Relaxed crystal structures

LiSrCu (C2/m), relaxed in r2SCAN:
{"group": "C2/m", "cell": {"a": 13.361, "b": 4.275, "c": 5.784, "beta": 101.76}, "sites": [["Li", "4i", 0.1047, 0, 0.2996], ["Sr", "4i", 0.3722, 0, 0.187], ["Cu", "4i", 0.269, 0, 0.6092]]}

LiSrCu (Pnma), relaxed in r2SCAN:
{"group": "Pnma", "cell": {"a": 7.637, "b": 4.315, "c": 9.096}, "sites": [["Sr", "4c", 0.0303, 0.25, 0.1857], ["Cu", "4c", 0.2751, 0.25, 0.8927], ["Li", "4c", 0.1298, 0.25, 0.5525]]}

SrAuAs (P63/mmc), relaxed in r2SCAN:
{"group": "P6_3/mmc", "cell": {"a": 4.486, "c": 8.528}, "sites": [["Sr", "2a", 0, 0, 0], ["Au", "2c", "1/3", "2/3", 0.25], ["As", "2d", "1/3", "2/3", 0.75]]}

SrZnGa (Imm2), relaxed in r2SCAN:
{"group": "Imm2", "cell": {"a": 4.625, "b": 7.662, "c": 7.931}, "sites": [["Sr", "2a", 0, 0, 0], ["Sr", "2b", 0, 0.5, 0.074], ["Zn", "4d", 0, 0.2092, 0.3731], ["Ga", "4d", 0, 0.3096, 0.7056]]}

SrZnGa (P63/mmc), relaxed in r2SCAN:
{"group": "P6_3/mmc", "cell": {"a": 4.468, "c": 8.744}, "sites": [["Sr", "2a", 0, 0, 0], ["Zn", "2c", "1/3", "2/3", 0.25], ["Ga", "2d", "1/3", "2/3", 0.75]]}

SrRhBi (P21/c), relaxed in r2SCAN:
{"group": "P2_1/c", "cell": {"a": 6.846, "b": 6.858, "c": 8.532, "beta": 124}, "sites": [["Sr", "4e", 0.2105, 0.1381, 0.4225], ["Rh", "4e", 0.3717, 0.5966, 0.3238], ["Bi", "4e", 0.2556, 0.6302, 0.5708]]}

SrRhBi (Pnma), relaxed in r2SCAN:
{"group": "Pnma", "cell": {"a": 7.796, "b": 4.82, "c": 8.034}, "sites": [["Sr", "4c", 0.0178, 0.25, 0.1929], ["Rh", "4c", 0.3097, 0.25, 0.9093], ["Bi", "4c", 0.1794, 0.25, 0.5857]]}

SrPdPb (Pnma), relaxed in r2SCAN:
{"group": "Pnma", "cell": {"a": 7.753, "b": 4.854, "c": 8.315}, "sites": [["Sr", "4c", 0.0228, 0.25, 0.1884], ["Pd", "4c", 0.293, 0.25, 0.8974], ["Pb", "4c", 0.167, 0.25, 0.5758]]}
